Relaxed structures: amorphous Ti64Pd28Ca8

A learned potential made each cell by melting and quenching, and DFT then relaxed it at 0 K.

A cell of the glass, with its volume free (8 Ca, 28 Pd and 64 Ti atoms), relaxed in r2SCAN:
100
Lattice="12.1247 0 0 0 12.1247 0 0 0 12.1247" pbc="T T T"
Ti 7.749 1.99 0.296
Ti 1.827 5.983 0.264
Ti 8.338 4.547 0.436
Ti 4.203 10.867 0.445
Pd 11.626 10.836 0.489
Ti 6.995 11.327 0.692
Ti 3.814 7.969 0.884
Ti 10.405 2.905 1.049
Ti 5.626 3.77 1.123
Ti 2.474 2.994 1.221
Ti 9.018 7.065 1.156
Ti 6.422 8.671 1.187
Ca 12.03 8.124 1.468
Ti 9.128 9.822 1.458
Ti 9.536 0.331 1.559
Pd 11.132 5.369 1.647
Ti 0.28 0.823 1.774
Pd 3.843 5.408 1.968
Pd 6.693 6.236 2.008
Ti 1.997 10.338 2.021
Ti 5.789 1.185 2.386
Ti 2.978 0.624 2.572
Ti 5.037 10.557 2.848
Ti 8.181 2.762 2.893
Pd 2.464 7.923 3.012
Pd 9.002 5.184 3.286
Pd 10.842 10.584 3.323
Pd 7.397 9.268 3.413
Pd 9.962 7.869 3.465
Pd 10.533 1.28 3.641
Pd 0.917 2.5 3.638
Ti 4.289 3.011 3.633
Ca 1.156 5.336 3.597
Ti 7.701 11.843 3.569
Ti 5.011 7.376 3.676
Ti 6.323 4.78 4.054
Ti 0.623 11.872 4.29
Pd 2.872 10.367 4.532
Ti 4.613 0.393 4.707
Ti 10.61 3.577 4.652
Ti 7.833 7.058 4.717
Pd 3.768 5.255 4.811
Ca 0.289 8.462 4.991
Ti 6.734 2.243 5.079
Ti 2.594 2.588 5.499
Pd 3.246 7.831 5.626
Pd 10.437 5.939 5.732
Ti 9.356 0.956 5.856
Ca 9.182 9.718 5.863
Ti 8.115 4.552 5.977
Ca 5.489 9.62 5.964
Ti 12.111 1.724 6.241
Pd 7.008 12.066 6.268
Ti 2.237 0.021 6.419
Ti 5.777 6.416 6.356
Ti 5.225 3.808 6.657
Ti 0.414 4.342 6.852
Ti 11.707 11.345 6.908
Ti 4.685 1.317 7.04
Ti 2.942 5.744 7.125
Ti 9.933 2.985 7.386
Pd 8.368 7.223 7.411
Pd 0.399 6.839 7.475
Ti 7.311 2.033 8.047
Ca 1.84 9.232 7.997
Ti 2.495 3.038 8.127
Pd 4.392 8.17 8.182
Pd 7.557 4.692 8.381
Ti 10.239 5.287 8.451
Ti 10.02 0.555 8.632
Ca 6.836 10.692 8.741
Ti 0.743 0.793 8.759
Ti 10.552 7.87 8.831
Pd 9.532 10.101 8.832
Pd 4.661 5.182 8.957
Ti 6.422 7.128 9.057
Pd 4.716 2.404 9.371
Ti 11.865 3.241 9.384
Ti 1.404 5.31 9.433
Ca 3.685 11.702 9.473
Ti 11.764 10.704 10.075
Ti 9.328 3.153 10.35
Ti 3.362 7.063 10.285
Pd 0.621 7.676 10.312
Pd 6.807 0.863 10.363
Ti 8.452 6.283 10.547
Pd 2.14 2.261 10.553
Ti 6.498 3.85 10.582
Ti 5.128 8.886 10.861
Ti 9.129 11.714 11.133
Ti 11.464 1.145 11.216
Ti 3.657 4.327 11.228
Ti 10.955 5.698 11.187
Ti 7.942 9.036 11.152
Pd 10.342 8.559 11.345
Ti 2.067 9.401 11.469
Ti 5.801 6.343 11.653
Ti 1.97 0.174 12.015
Ti 4.602 1.581 11.969
Pd 0.447 3.748 11.985

A cell of the glass, with its volume free (8 Ca, 28 Pd and 64 Ti atoms), relaxed in r2SCAN:
100
Lattice="12.1275 0 0 0 12.1275 0 0 0 12.1275" pbc="T T T"
Ti 3.788 6.276 0.022
Ti 6.509 6.759 0.029
Ca 1.639 0.979 0.317
Ti 5.366 3.715 0.348
Pd 8.581 11.505 0.261
Ti 7.489 1.823 0.437
Ti 1.182 5.784 0.672
Pd 0.032 3.314 1.25
Ti 11.497 7.757 1.231
Ti 7.542 9.211 1.187
Pd 0.316 10.121 1.318
Pd 4.952 1.45 1.526
Ti 9.036 6.584 1.745
Ti 2.506 8.407 1.749
Ti 4.825 10.39 1.814
Pd 7.196 4.775 1.883
Ti 9.342 3.397 1.998
Ca 10.91 0.464 2.132
Pd 4.442 5.257 2.322
Ti 5.213 7.783 2.567
Pd 2.523 11.32 2.576
Ti 7.559 12.101 2.584
Ti 11.404 5.342 2.681
Ti 9.683 9.662 2.682
Ca 2.587 3.104 2.805
Ti 6.594 2.65 3.377
Pd 0.951 7.224 3.418
Ti 7.819 7.611 3.669
Ti 4.942 0.236 3.785
Ti 0.474 9.826 3.83
Ti 6.651 10.03 3.805
Ti 6.305 5.498 4.205
Ti 3.487 9.327 4.166
Ti 9.068 4.897 4.267
Ti 3.21 6.514 4.28
Ti 10.459 7.533 4.323
Pd 8.898 1.993 4.459
Ca 11.66 2.9 4.635
Ti 9.436 11.508 4.867
Pd 11.955 0.03 5.034
Ti 2.521 11.849 5.122
Ti 5.511 7.789 5.302
Ti 7.087 0.355 5.425
Ti 4.195 4.168 5.409
Pd 1.393 5.022 5.446
Pd 2.243 2.234 5.603
Pd 8.254 9.169 5.64
Pd 11.007 9.65 5.753
Ti 6.842 3.692 5.946
Ti 0.995 7.737 5.978
Pd 10.88 5.774 6.104
Ti 4.716 1.467 6.207
Ti 4.929 10.912 6.16
Ti 8.071 6.447 6.269
Pd 9.386 3.657 6.769
Ti 3.542 8.741 6.916
Ti 1.243 10.361 7.019
Ti 9.943 1.072 7.212
Ti 5.552 5.97 7.196
Ti 0.781 0.886 7.259
Pd 3.038 6.157 7.345
Ti 6.488 8.798 7.581
Pd 8.12 11.138 7.591
Pd 7.487 1.904 7.734
Ti 2.37 3.575 7.73
Ti 11.743 3.253 7.899
Ti 5.009 3.431 7.961
Ti 0.45 5.776 7.967
Ti 3.256 0.085 8.111
Ca 10.096 8.358 8.069
Pd 11.076 11.11 8.307
Ti 5.926 0.074 8.374
Ti 7.542 4.612 8.512
Ti 1.484 8.311 8.708
Ti 10.074 5.359 8.96
Pd 7.351 6.912 9.358
Ti 3.74 9.919 9.428
Pd 1.583 1.845 9.625
Ti 9.496 2.884 9.618
Ti 4.338 7.53 9.558
Ti 11.326 1.107 9.748
Ti 1.402 11.155 9.703
Ti 8.543 0.378 9.934
Ti 2.459 5.458 9.932
Ti 5.275 5.004 10.114
Ti 3.909 2.467 10.171
Ti 6.566 2.534 10.168
Ca 7.18 9.629 10.333
Pd 11.898 6.758 10.429
Ti 0.007 3.904 10.544
Ti 9.206 7.139 11.246
Ti 1.818 8.036 11.23
Ca 10.835 10.088 11.172
Ti 8.028 4.511 11.432
Ca 5.182 11.945 11.427
Pd 10.078 2.066 11.946
Pd 2.633 3.76 11.934
Pd 4.759 8.741 11.988
Pd 2.584 10.429 11.953
Pd 10.495 5.097 12.124

A cell of the glass, with its volume free (8 Ca, 28 Pd and 64 Ti atoms), relaxed in r2SCAN:
100
Lattice="12.1095 0 0 0 12.1095 0 0 0 12.1095" pbc="T T T"
Ti 5.506 10.751 0.106
Ti 10.827 5.078 0.342
Ti 1.369 0.865 0.391
Ti 4.587 8.206 0.411
Pd 1.69 8.325 0.432
Pd 4.242 0.718 0.822
Ti 6.568 6.363 1.012
Ti 2.83 10.641 1.15
Ti 0.116 10.431 1.314
Ca 9.71 0.342 1.637
Pd 9.158 6.872 1.6
Pd 4.434 5.003 1.772
Ti 1.156 5.169 1.799
Ti 11.734 7.563 1.83
Ti 7.099 9.012 1.84
Pd 9.707 9.494 1.96
Ca 8.559 3.8 2.129
Pd 6.686 11.597 2.326
Ti 11.944 2.789 2.354
Ti 2.942 7.102 2.469
Ti 2.53 2.577 2.559
Ca 5.656 2.393 2.712
Ti 4.647 9.879 2.918
Ti 0.862 0.11 3.08
Pd 3.373 0.115 3.228
Ti 10.912 5.31 3.367
Ti 5.514 7.317 3.368
Ti 1.727 9.49 3.43
Ti 8.181 7.208 3.996
Ti 11.274 9.7 3.987
Pd 8.146 1.012 4.073
Pd 6.491 5.087 4.079
Ti 3.783 4.792 4.203
Ti 0.795 6.998 4.184
Ti 8.353 10.328 4.214
Ti 1.121 4.235 4.381
Ti 10.482 0.197 4.764
Ti 5.78 11.993 4.859
Ti 3.547 8.33 4.984
Ti 1.429 1.693 5.1
Pd 10.476 7.628 5.066
Ti 10.915 2.933 5.167
Pd 9.085 4.937 5.226
Pd 4.117 1.835 5.259
Ti 6.061 9.185 5.338
Ti 3.067 11.058 5.447
Pd 0.575 11.154 5.797
Ca 7.046 2.906 5.856
Ti 2.512 6.129 6.246
Ti 5.264 6.472 6.196
Ti 11.367 5.619 6.428
Ti 0.947 8.657 6.365
Pd 8.258 8.364 6.458
Ti 10.149 10.163 6.579
Pd 9.224 1.167 6.749
Ti 7.468 11.281 6.827
Ti 3.807 3.657 6.925
Ti 0.936 3.325 7.213
Ti 11.819 0.908 7.288
Ti 4.844 10.803 7.493
Ti 2.568 0.995 7.608
Ti 3.542 8.263 7.641
Ti 5.423 1.146 7.785
Ti 10.164 3.361 7.828
Ca 7.719 5.411 7.801
Pd 10.867 7.849 7.83
Ti 6.327 8.69 8.197
Pd 2.258 10.625 8.273
Ti 1.1 5.761 8.516
Ti 3.931 5.706 8.627
Pd 11.658 10.641 8.671
Pd 7.56 2.37 8.786
Pd 8.829 10.053 8.84
Ti 0.873 8.393 9.154
Pd 8.5 7.509 9.251
Ti 2.66 3.172 9.47
Ti 5.316 3.568 9.529
Ti 6.613 11.21 9.532
Ca 9.603 0.556 9.624
Ti 10.607 5.943 9.569
Ti 0.92 1.023 9.819
Ti 11.931 3.685 9.912
Ti 4.481 9.63 10.036
Ti 3.763 0.454 10.222
Ti 5.859 6.587 10.268
Pd 3.014 7.556 10.26
Ti 8.984 3.666 10.542
Ti 1.757 10.5 10.815
Ti 6.963 8.676 11.132
Ti 0.773 6.189 11.188
Ca 10.403 8.734 11.18
Pd 8.365 5.902 11.32
Pd 11.429 11.563 11.331
Ti 3.548 5.415 11.478
Ca 6.933 1.416 11.7
Pd 8.252 10.788 11.819
Pd 10.795 2.283 11.868
Pd 6.25 4.158 11.856
Ti 3.792 2.909 12.031
Pd 1.261 3.445 12.011

A cell of the glass, with its volume free (8 Ca, 28 Pd and 64 Ti atoms), relaxed in r2SCAN:
100
Lattice="12.0967 0 0 0 12.0967 0 0 0 12.0967" pbc="T T T"
Pd 10.382 2.074 0.02
Ti 7.916 6.675 0.198
Ti 7.314 11.192 0.201
Pd 5.418 5.856 0.275
Pd 12.015 4.355 0.532
Pd 6.493 8.75 0.668
Ca 0.896 1.551 1.132
Pd 10.944 11.545 1.124
Pd 4.01 1.734 1.201
Ti 9.497 9.139 1.257
Ca 0.815 9.628 1.512
Pd 4.769 10.888 1.67
Ti 8.864 0.768 1.918
Ca 6.856 4.024 1.946
Ca 3.789 7.918 2.052
Ti 10.097 3.576 2.184
Pd 9.456 6.173 2.151
Ti 6.199 0.811 2.316
Ca 3.245 4.338 2.472
Ca 0.186 6.273 2.661
Ti 7.24 10.289 2.749
Pd 0.591 3.181 3.28
Ca 6.815 7.079 3.37
Ti 9.954 10.605 3.486
Ca 2.875 0.784 3.582
Pd 2.627 10.062 3.731
Ti 10.626 1.398 3.864
Pd 0.311 11.551 3.985
Ti 9.859 7.97 4.119
Ti 8.045 2.515 4.17
Pd 5.219 2.595 4.208
Pd 5.228 9.8 4.255
Ti 8.169 0.106 4.525
Ti 9.205 4.905 4.656
Pd 4.31 5.532 4.819
Pd 1.706 6.507 5.032
Ti 0.371 9.274 5.115
Ti 5.522 0.068 5.239
Ti 11.542 3.895 5.27
Pd 6.812 4.731 5.39
Ti 3.409 8.303 5.415
Ti 7.795 9.575 5.38
Ti 2.21 3.835 5.728
Ti 11.364 6.728 5.935
Ti 0.409 1.394 5.966
Pd 5.867 7.65 6.07
Ti 10.481 11.532 6.067
Pd 3.358 1.559 6.233
Ti 8.591 6.872 6.37
Ti 2.577 10.879 6.438
Pd 6.824 1.864 6.589
Ti 9.742 2.116 6.569
Ti 10.138 9.024 6.672
Ti 4.948 3.658 6.894
Ti 5.341 10.052 7.052
Ti 3.518 5.991 7.164
Ti 7.691 11.394 7.28
Pd 0.857 5.493 7.443
Pd 10.275 4.952 7.54
Ti 1.55 8.327 7.485
Ti 7.981 3.982 7.646
Ti 12.093 3.1 7.977
Ti 6.306 6.045 7.956
Ti 4.815 0.412 8.109
Ti 7.611 8.632 8.126
Ti 1.759 0.896 8.232
Ti 0.237 10.551 8.215
Ti 10.891 0.714 8.544
Ti 2.723 3.63 8.619
Ti 4.1 8.259 8.635
Pd 9.59 10.502 8.884
Ti 7.996 1.147 9
Ti 11.21 7.752 8.968
Ti 2.925 10.964 9.232
Ti 5.611 2.598 9.38
Ti 2.041 6.414 9.448
Ti 8.793 6.358 9.446
Ti 9.686 2.982 9.692
Ti 4.487 5.269 9.668
Ti 6.616 10.867 9.67
Ti 11.621 5.102 9.964
Ti 6.286 7.506 10.286
Ti 1.61 9.041 10.316
Pd 0.472 2.488 10.392
Ti 7.116 4.523 10.39
Ti 2.969 1.588 10.572
Ti 0.518 11.879 10.626
Ti 8.716 8.911 10.736
Ti 9.606 11.983 11.041
Pd 11.24 9.627 11.113
Pd 3.624 7.438 11.249
Ti 4.556 9.824 11.245
Ti 5.199 0.528 11.299
Ti 2.127 4.495 11.43
Ti 7.628 1.821 11.71
Ti 4.756 3.459 11.674
Pd 9.382 4.577 11.785
Pd 0.968 6.93 11.827
Ti 10.555 7.007 11.752
Pd 2.717 11.472 12.028

A cell of the glass, with its volume free (8 Ca, 28 Pd and 64 Ti atoms), relaxed in r2SCAN:
100
Lattice="12.0912 0 0 0 12.0912 0 0 0 12.0912" pbc="T T T"
Ti 9.667 5.47 0.034
Ti 7.446 9.362 0.346
Ti 10.12 2.707 0.51
Ca 2.733 10.793 0.457
Pd 3.07 4.193 0.649
Ti 6.322 1.481 0.682
Ti 0.132 4.352 0.87
Ca 11.612 11.976 0.922
Ti 7.566 4.254 0.968
Ti 8.343 11.951 1.081
Pd 5.57 11.095 1.201
Pd 1.348 1.953 1.382
Pd 5.346 8.274 1.617
Ca 2.223 7.115 1.686
Ti 5.278 5.785 1.767
Pd 11.161 6.646 1.914
Ti 8.017 6.863 2.063
Ti 4.989 3.062 2.202
Ca 10.264 9.317 2.358
Pd 3.798 0.799 2.513
Ti 9.826 4.438 2.513
Pd 1.347 9.726 2.711
Ti 8.466 2.029 2.851
Ti 11.253 2.079 3.164
Ti 7 9.78 3.216
Ti 4.035 9.991 3.225
Ti 6.188 0.424 3.404
Ca 2.167 3.712 3.403
Ti 7.052 4.294 3.527
Ti 1.701 0.32 3.774
Pd 8.885 11.725 3.821
Pd 11.832 4.896 4.113
Pd 11.632 11.299 4.117
Pd 8.992 6.263 4.336
Ti 6.176 7.251 4.28
Pd 3.463 7.406 4.388
Ti 4.639 4.999 4.543
Ca 0.176 7.607 4.675
Pd 8.708 8.925 4.873
Ti 5.274 2.516 4.964
Ti 9.736 3.723 5.111
Ti 2.085 9.906 5.211
Ti 3.899 11.862 5.322
Pd 0.178 2.549 5.506
Ti 7.783 1.99 5.753
Ti 7.274 11.173 5.826
Ti 10.201 0.85 5.892
Ti 4.84 9.405 5.939
Ti 7.212 5.099 5.988
Ti 10.635 10.144 6.069
Ti 2.563 2.096 6.153
Ti 2.157 5.44 6.185
Ti 4.96 6.429 6.684
Ti 0.86 11.951 6.718
Ti 7.027 8.293 6.803
Pd 11.602 4.743 6.962
Ca 9.866 6.98 6.982
Pd 2.639 7.965 7.011
Ti 5.378 0.881 7.198
Ti 4.238 3.64 7.324
Pd 0.478 9.415 7.579
Ti 3.07 10.646 7.744
Ti 9.547 3.092 7.84
Pd 8.751 10.102 7.863
Ti 6.832 3.216 7.963
Ti 0.021 1.854 8.108
Ti 7.912 0.679 8.268
Ti 1.428 3.831 8.341
Ti 5.945 10.495 8.259
Ti 10.574 11.773 8.313
Pd 7.421 6.26 8.413
Ti 0.458 6.629 8.598
Pd 3.079 5.917 8.673
Ti 4.992 8.066 8.688
Ti 2.701 1.213 8.778
Ti 5.424 5.227 9.347
Ti 10.936 9.054 9.423
Ti 7.86 8.601 9.648
Pd 9.775 6.454 9.743
Ti 0.761 11.496 9.655
Ti 5.615 1.741 9.776
Pd 3.469 3.5 10.021
Pd 4.088 11.547 10.057
Ti 8.052 4.323 10.165
Ti 11.301 4.288 10.17
Ca 2.353 8.583 10.166
Pd 10.71 1.31 10.297
Ti 9.369 10.941 10.748
Ti 1.702 5.218 10.797
Ti 6.725 11.525 10.819
Ti 8.237 1.653 10.869
Ti 0.929 2.318 10.916
Pd 5.356 9.106 10.957
Pd 4.203 6.452 11.377
Ti 11.906 7.011 11.415
Ti 6.897 6.543 11.533
Ti 5.59 3.822 11.585
Pd 12.079 9.517 11.746
Ti 3.63 1.677 11.902
Pd 9.522 8.158 11.855

A cell of the glass, with its volume free (8 Ca, 28 Pd and 64 Ti atoms), relaxed in r2SCAN:
100
Lattice="12.1124 0 0 0 12.1124 0 0 0 12.1124" pbc="T T T"
Ti 1.715 3.576 0.426
Ti 4.237 2.29 0.452
Pd 11.198 4.337 0.517
Ti 0.213 11.162 0.565
Ti 10.561 6.866 0.744
Ti 11.763 1.705 0.763
Ti 9.443 11.919 0.763
Ti 7.02 1.701 0.882
Ti 3.271 7.621 0.969
Ti 5.459 9.189 1.015
Pd 4.193 4.959 1.082
Pd 1.242 5.946 1.312
Ti 4.829 11.912 1.404
Ti 7.097 4.638 1.623
Ti 2.553 10.239 1.593
Ti 0.54 8.423 1.81
Pd 9.453 2.568 1.869
Ti 8.01 7.353 1.917
Ti 7.616 10.5 1.886
Ti 2.22 1.057 2.025
Ti 9.634 5.316 2.687
Ti 5.383 6.798 2.7
Ti 10.212 9.437 2.678
Pd 2.771 3.537 2.893
Ti 5.07 1.671 3.089
Pd 0.37 11.105 3.08
Pd 7.55 0.63 3.161
Ti 3.983 8.908 3.44
Ca 0.052 3.695 3.483
Ti 5.09 4.247 3.602
Pd 11.847 6.797 3.639
Ti 7.892 3.133 3.732
Ti 2.529 6.403 3.652
Ti 6.793 8.625 3.978
Pd 3.072 11.631 3.963
Ti 5.56 11.335 4.145
Ca 10.251 0.612 4.15
Ti 7.308 5.744 4.289
Pd 9.318 7.652 4.359
Ti 1.17 9.05 4.49
Pd 8.445 10.396 4.586
Ti 3.277 2.149 5.053
Pd 9.749 5.04 5.209
Ti 4.936 7.106 5.374
Pd 11.052 9.993 5.501
Ti 5.888 2.609 5.575
Pd 0.971 5.352 5.682
Ca 0.984 0.114 5.834
Ti 7.552 0.293 5.944
Ti 3.544 4.741 5.936
Ti 3.457 10.001 6.011
Pd 8.638 2.679 6.132
Ti 6.135 10.048 6.448
Ti 2.575 7.191 6.528
Ti 4.698 0.266 6.694
Pd 6.127 4.864 6.674
Ca 7.883 7.325 6.947
Ca 11.362 7.309 6.972
Ca 11.248 3.552 7.098
Pd 1.858 2.786 7.16
Ti 8.917 10.31 7.24
Pd 1.296 9.531 7.256
Ti 4.254 2.833 7.89
Pd 4.895 8.2 7.859
Ti 9.488 0.784 8.117
Pd 6.715 2.009 8.091
Ti 11.343 10.889 8.122
Ti 4.315 5.86 8.425
Pd 0.056 1.217 8.522
Ca 8.353 4.324 8.481
Ti 1.73 5.096 8.485
Ti 6.949 11.688 8.456
Ti 2.571 0.59 8.629
Ti 4.102 10.468 8.711
Ti 2.188 7.759 9.157
Ti 6.787 9.32 9.427
Pd 6.749 6.705 9.596
Pd 11.494 8.798 9.553
Pd 10.606 5.038 9.841
Pd 1.142 10.923 9.865
Ti 4.878 0.894 9.99
Pd 2.915 3.197 10.031
Ti 9.159 10.517 9.968
Ti 9.396 7.492 10.076
Ti 0.069 3.034 10.343
Pd 8.074 1.103 10.428
Ca 5.952 3.858 10.565
Ti 4.481 8.208 10.626
Ti 10.903 0.45 10.69
Ti 0.271 6.356 10.849
Ti 3.01 5.782 10.941
Ti 3.62 10.902 11.318
Ti 1.867 1.035 11.405
Ti 1.44 8.898 11.412
Ti 9.385 2.919 11.489
Ti 6.566 11.27 11.464
Pd 8.5 5.595 11.667
Ti 7.858 8.782 11.827
Ti 10.554 9.349 12.012
Ti 5.951 6.582 12.071
